Relaxed point defects in Rb2Zn5CdO7 (Pmn21)

Each is one defect in a periodic cell, named by the atoms that it adds and removes. Nearby atoms may have rearranged, and its site needn't be the most stable one. Unless it was free, the lattice is the bulk crystal's, which may come from another functional.

Li in place of one Zn atom (Cd6LiO42Rb12Zn29, atomic moments summing to 0.9 μB), loosely relaxed in r2SCAN+rVV10:
90
Lattice="-10.1735 0 0 0 0 -10.9686 0 -11.1121 0" pbc="T T T"
O -6.807 -2.815 -10.945
O -3.365 -2.815 -10.945
O 0.001 -2.817 -10.949
O -6.787 -10.043 -10.849
O -3.387 -10.042 -10.85
O 0 -10.017 -10.844
Zn -8.49 -10.26 -9.786
Zn -1.684 -10.26 -9.787
Zn -5.087 -10.233 -9.816
Cd -6.791 -7.709 -9.587
Cd -3.384 -7.709 -9.587
Cd 0.001 -7.713 -9.586
Rb -8.49 -4.587 -9.519
Rb -5.086 -4.598 -9.548
Rb -1.683 -4.585 -9.519
Zn -6.8 -1.733 -9.404
Zn -3.374 -1.733 -9.405
Li 0 -1.764 -9.346
O -5.087 -0.85 -8.856
O -8.441 -0.834 -8.828
O -1.733 -0.834 -8.828
O -8.477 -8.677 -8.601
O -5.087 -8.678 -8.611
O -1.697 -8.678 -8.601
O -6.78 -6.376 -7.643
O -3.393 -6.376 -7.643
O 0 -6.379 -7.637
O -6.782 -2.892 -7.609
O -3.391 -2.891 -7.609
O 0 -2.92 -7.601
Zn -8.514 -1.982 -7.123
Zn -5.087 -2.028 -7.058
Zn -1.659 -1.98 -7.123
Zn -8.479 -7.257 -7.014
Zn -5.087 -7.263 -7.024
Zn -1.695 -7.258 -7.015
Rb -6.779 -10.145 -6.853
Rb -3.395 -10.145 -6.854
Rb -0.002 -10.148 -6.86
Zn -6.792 -4.648 -6.694
Zn -3.381 -4.647 -6.695
Zn 0 -4.646 -6.684
O -8.474 -4.823 -5.707
O -5.086 -4.773 -5.729
O -1.699 -4.823 -5.707
O -8.478 -8.327 -5.452
O -5.087 -8.317 -5.452
O -1.698 -8.326 -5.452
O -8.479 -1.089 -5.379
O -5.087 -1.08 -5.364
O -1.693 -1.089 -5.379
Zn -6.793 -0.891 -4.343
Zn -3.38 -0.892 -4.343
Zn 0.001 -0.89 -4.346
Rb -6.782 -6.537 -4.079
Rb -3.392 -6.537 -4.079
Rb 0.001 -6.54 -4.076
Cd -8.482 -3.407 -4.132
Cd -5.087 -3.409 -4.111
Cd -1.691 -3.407 -4.132
Zn -8.478 -9.385 -3.92
Zn -5.086 -9.383 -3.923
Zn -1.694 -9.385 -3.921
O -6.781 -10.293 -3.343
O -3.392 -10.294 -3.343
O 0 -10.293 -3.341
O -6.789 -2.44 -3.119
O -3.384 -2.44 -3.119
O 0 -2.438 -3.123
O -8.483 -4.744 -2.164
O -5.086 -4.743 -2.158
O -1.689 -4.744 -2.163
O -8.475 -8.236 -2.138
O -5.086 -8.242 -2.133
O -1.696 -8.236 -2.138
Zn -6.784 -9.104 -1.564
Zn -3.387 -9.104 -1.565
Zn 0.001 -9.092 -1.564
Zn -6.787 -3.869 -1.554
Zn -3.386 -3.869 -1.554
Zn 0.001 -3.871 -1.546
Rb -8.484 -0.955 -1.361
Rb -5.086 -0.972 -1.375
Rb -1.688 -0.954 -1.36
Zn -8.477 -6.47 -1.215
Zn -5.086 -6.475 -1.219
Zn -1.695 -6.47 -1.215
O 0.001 -6.352 -0.251
O -6.781 -6.347 -0.252
O -3.391 -6.347 -0.252

Li in place of one Zn atom (Cd6LiO42Rb12Zn29, charge +1), loosely relaxed in r2SCAN+rVV10:
90
Lattice="-10.1735 0 0 0 0 -10.9686 0 -11.1121 0" pbc="T T T"
O -3.388 -2.819 -10.954
O -0.006 -2.778 -10.957
O -6.635 -10.226 -10.859
O -3.396 -10.079 -10.927
O -6.805 -2.815 -10.933
Zn -8.257 -10.157 -9.802
Zn -5.024 -10.238 -9.786
Zn -2.028 -10.273 -9.622
Cd -10.128 -7.659 -9.615
Cd -3.395 -7.604 -9.578
Rb -5.102 -4.57 -9.571
Rb -1.702 -4.568 -9.564
Cd -6.742 -7.631 -9.517
Rb -8.481 -4.546 -9.524
Zn -10.147 -1.766 -9.405
Zn -3.424 -1.815 -9.402
Zn -6.777 -1.713 -9.433
O -1.694 -0.854 -8.863
O -8.495 -0.761 -8.893
O -5.066 -0.836 -8.8
O -1.667 -8.676 -8.699
O -8.451 -8.659 -8.58
O -5.043 -8.674 -8.611
O -10.157 -6.373 -7.648
O -6.784 -6.366 -7.604
O -3.383 -6.365 -7.642
O -3.404 -2.875 -7.615
O -10.159 -2.841 -7.609
O -6.809 -2.84 -7.615
Zn -8.481 -7.261 -6.972
Zn -5.075 -7.223 -6.983
Zn -1.677 -7.205 -7.009
Zn -8.475 -1.964 -7.039
Zn -5.1 -1.996 -7.045
Zn -1.709 -2.041 -7.043
Rb -0.025 -10.128 -6.89
Rb -6.756 -10.119 -6.843
Rb -3.419 -10.099 -6.745
Zn -10.163 -4.632 -6.717
Zn -6.792 -4.613 -6.704
Zn -3.402 -4.634 -6.705
O -1.69 -4.76 -5.77
O -8.482 -4.769 -5.738
O -5.098 -4.757 -5.746
O -1.7 -8.308 -5.497
O -8.481 -8.306 -5.383
O -5.113 -8.3 -5.443
O -5.113 -1.069 -5.351
O -1.732 -1.079 -5.386
O -8.49 -0.965 -5.383
Zn -0.044 -0.929 -4.358
Zn -6.799 -0.914 -4.323
Zn -3.408 -0.909 -4.319
Zn -8.553 -9.603 -4.067
Rb -6.795 -6.533 -4.063
Rb -3.409 -6.517 -4.085
Rb -0.025 -6.543 -4.068
Cd -8.502 -3.474 -4.069
Cd -1.706 -3.453 -4.097
Cd -5.105 -3.432 -4.089
Zn -5.122 -9.372 -3.924
Zn -1.737 -9.348 -3.95
O -3.434 -10.291 -3.378
O -0.056 -10.315 -3.413
O -6.845 -10.272 -3.329
O -6.821 -2.459 -3.124
O -3.394 -2.462 -3.126
O -0.005 -2.46 -3.13
O -1.793 -8.194 -2.216
O -8.494 -4.825 -2.152
O -5.119 -4.754 -2.163
O -1.709 -4.76 -2.178
O -5.153 -8.245 -2.131
Li -0.22 -9.135 -1.893
Zn -3.413 -9.077 -1.618
Zn -6.713 -9.248 -1.528
Zn -6.813 -3.884 -1.518
Zn -3.403 -3.899 -1.536
Zn -0.022 -3.901 -1.51
O -8.599 -8.531 -1.448
Rb -8.505 -0.967 -1.367
Rb -5.078 -1.042 -1.37
Rb -1.692 -0.971 -1.363
Zn -5.119 -6.477 -1.228
Zn -1.711 -6.502 -1.243
Zn -8.544 -6.463 -1.066
O -9.376 -9.28 -0.35
O -3.42 -6.325 -0.276
O -6.802 -6.357 -0.228
O -0.072 -6.208 -0.205

Li in place of one Zn atom (Cd12LiO84Rb24Zn59, charge -1), relaxed in r2SCAN+rVV10:
180
Lattice="-10.1735 0 10.9686 -10.1735 0 -10.9686 -10.1735 -11.1121 0" pbc="T T T"
Zn -18.652 -10.221 -9.802
Cd -16.965 -7.681 -9.57
Rb -15.259 -4.584 -9.553
O -11.866 -0.825 -8.822
O -18.652 -8.672 -8.592
O -16.953 -6.366 -7.631
O -13.564 -6.365 -7.639
O -13.564 -2.868 -7.603
O -10.174 -2.867 -7.606
Zn -15.273 -2.004 -7.052
Zn -15.259 -7.254 -7.011
Zn -18.65 -7.246 -7.001
Zn -11.871 -2.002 -7.043
Zn -8.477 -2.002 -7.043
Rb -20.347 -10.125 -6.838
Rb -16.953 -10.128 -6.841
Zn -16.97 -4.632 -6.7
Zn -13.569 -4.639 -6.703
O -18.647 -4.811 -5.704
O -15.262 -4.761 -5.73
O -11.87 -4.752 -5.735
O -22.045 -8.317 -5.446
O -18.648 -8.318 -5.445
O -15.261 -8.31 -5.446
O -15.253 -1.068 -5.356
O -11.868 -1.057 -5.36
O -8.48 -1.057 -5.36
Zn -16.96 -0.886 -4.334
Zn -13.557 -0.882 -4.312
Zn -10.174 -0.877 -4.311
Zn -6.79 -0.882 -4.312
Rb -20.347 -6.534 -4.072
Rb -16.953 -6.53 -4.074
Rb -13.564 -6.529 -4.08
Rb -10.174 -6.526 -4.076
Cd -18.652 -3.402 -4.12
Cd -15.256 -3.41 -4.097
Cd -11.865 -3.415 -4.089
Cd -8.483 -3.415 -4.089
Zn -22.043 -9.367 -3.911
Zn -18.651 -9.367 -3.911
Zn -15.258 -9.366 -3.915
O -23.74 -10.279 -3.335
O -20.347 -10.276 -3.331
O -16.954 -10.279 -3.335
O -13.563 -10.284 -3.338
O -16.957 -2.437 -3.122
O -13.561 -2.435 -3.111
O -10.174 -2.43 -3.126
O -6.786 -2.435 -3.111
O -11.872 -4.755 -2.175
O -8.476 -4.756 -2.176
O -22.045 -4.736 -2.163
O -18.651 -4.736 -2.163
O -15.261 -4.743 -2.161
O -25.432 -8.238 -2.122
O -22.044 -8.229 -2.128
O -18.65 -8.229 -2.128
O -15.261 -8.238 -2.122
O -11.87 -8.239 -2.122
Zn -27.128 -9.101 -1.562
Zn -23.732 -9.105 -1.559
Zn -20.347 -9.096 -1.559
Zn -16.962 -9.105 -1.559
Zn -13.566 -9.101 -1.562
Zn -10.173 -9.098 -1.558
Zn -13.553 -3.858 -1.524
Zn -6.795 -3.857 -1.524
Zn -20.348 -3.848 -1.54
Zn -16.954 -3.849 -1.534
Zn -10.174 -3.841 -1.484
Rb -18.653 -0.98 -1.366
Rb -15.264 -0.977 -1.362
Rb -5.084 -0.977 -1.362
Rb -11.847 -1.011 -1.294
Rb -8.501 -1.011 -1.293
Zn -22.042 -6.46 -1.223
Zn -18.652 -6.46 -1.223
Zn -15.262 -6.466 -1.22
Zn -11.87 -6.463 -1.216
Zn -8.478 -6.463 -1.216
O -23.737 -6.35 -0.25
O -16.957 -6.35 -0.25
O -10.174 -6.374 -0.254
O -6.78 -6.35 -0.251
O -20.347 -6.341 -0.253
O -13.567 -6.35 -0.251
O -20.348 -2.798 0.032
O -16.976 -2.799 0.034
O -13.625 -2.8 0.037
O -6.723 -2.8 0.037
O -3.373 -2.799 0.034
O -27.133 -10.035 0.127
O -23.74 -10.021 0.134
O -20.347 -9.984 0.145
O -16.954 -10.021 0.134
O -13.561 -10.035 0.127
O -10.173 -10.043 0.127
O -10.174 -2.797 0.05
Zn -22.033 -10.251 1.193
Zn -18.661 -10.251 1.193
Zn -25.434 -10.223 1.166
Zn -15.26 -10.223 1.166
Zn -11.868 -10.221 1.166
Cd -23.738 -7.703 1.384
Cd -20.347 -7.707 1.372
Cd -16.956 -7.703 1.384
Cd -13.555 -7.681 1.399
Cd -10.173 -7.68 1.412
Rb -22.043 -4.585 1.407
Rb -18.652 -4.585 1.407
Rb -15.262 -4.584 1.416
Rb -11.842 -4.51 1.408
Rb -8.506 -4.51 1.408
Li -10.172 -1.772 1.6
Zn -20.347 -1.744 1.566
Zn -16.956 -1.745 1.567
Zn -13.55 -1.727 1.565
Zn -6.797 -1.728 1.566
Zn -3.391 -1.745 1.567
O -18.655 -0.825 2.147
O -15.279 -0.823 2.145
O -5.068 -0.823 2.145
O -11.923 -0.807 2.167
O -8.425 -0.808 2.166
O -25.442 -8.666 2.368
O -22.043 -8.661 2.374
O -18.65 -8.662 2.374
O -15.252 -8.666 2.368
O -11.868 -8.671 2.376
O -20.347 -6.362 3.322
O -16.956 -6.365 3.329
O -13.567 -6.366 3.337
O -10.173 -6.37 3.346
O -16.957 -2.868 3.365
O -13.567 -2.876 3.37
O -10.174 -2.899 3.382
O -6.78 -2.876 3.37
Zn -11.832 -1.966 3.849
Zn -8.516 -1.966 3.849
Zn -15.248 -2.004 3.916
Zn -22.039 -7.258 3.953
Zn -18.655 -7.258 3.953
Zn -15.262 -7.254 3.957
Zn -11.87 -7.246 3.967
Rb -23.74 -10.13 4.12
Rb -20.347 -10.133 4.11
Rb -16.954 -10.13 4.12
Rb -13.567 -10.128 4.127
Zn -20.347 -4.639 4.264
Zn -16.952 -4.639 4.265
Zn -13.551 -4.632 4.269
Zn -10.174 -4.628 4.28
O -18.651 -4.752 5.233
O -15.259 -4.761 5.239
O -11.873 -4.811 5.264
O -22.041 -8.309 5.522
O -18.652 -8.309 5.522
O -15.259 -8.31 5.523
O -15.268 -1.068 5.613
O -11.871 -1.078 5.602
O -8.476 -1.078 5.602
Zn -13.561 -0.886 6.635
Zn -10.174 -0.886 6.63
Cd -11.87 -3.401 6.849
Rb -16.956 -6.529 6.888
Rb -13.568 -6.53 6.894
Cd -15.266 -3.41 6.871
Zn -22.04 -9.368 7.052
Zn -18.654 -9.368 7.052
Zn -15.262 -9.366 7.054
O -20.347 -10.286 7.635
O -16.957 -10.284 7.63
O -13.565 -2.437 7.846
O -10.174 -2.438 7.844
O -18.65 -8.239 8.846
O -15.261 -4.743 8.807
Zn -13.568 -3.849 9.434
Rb -11.869 -0.98 9.602
Zn -15.258 -6.466 9.749
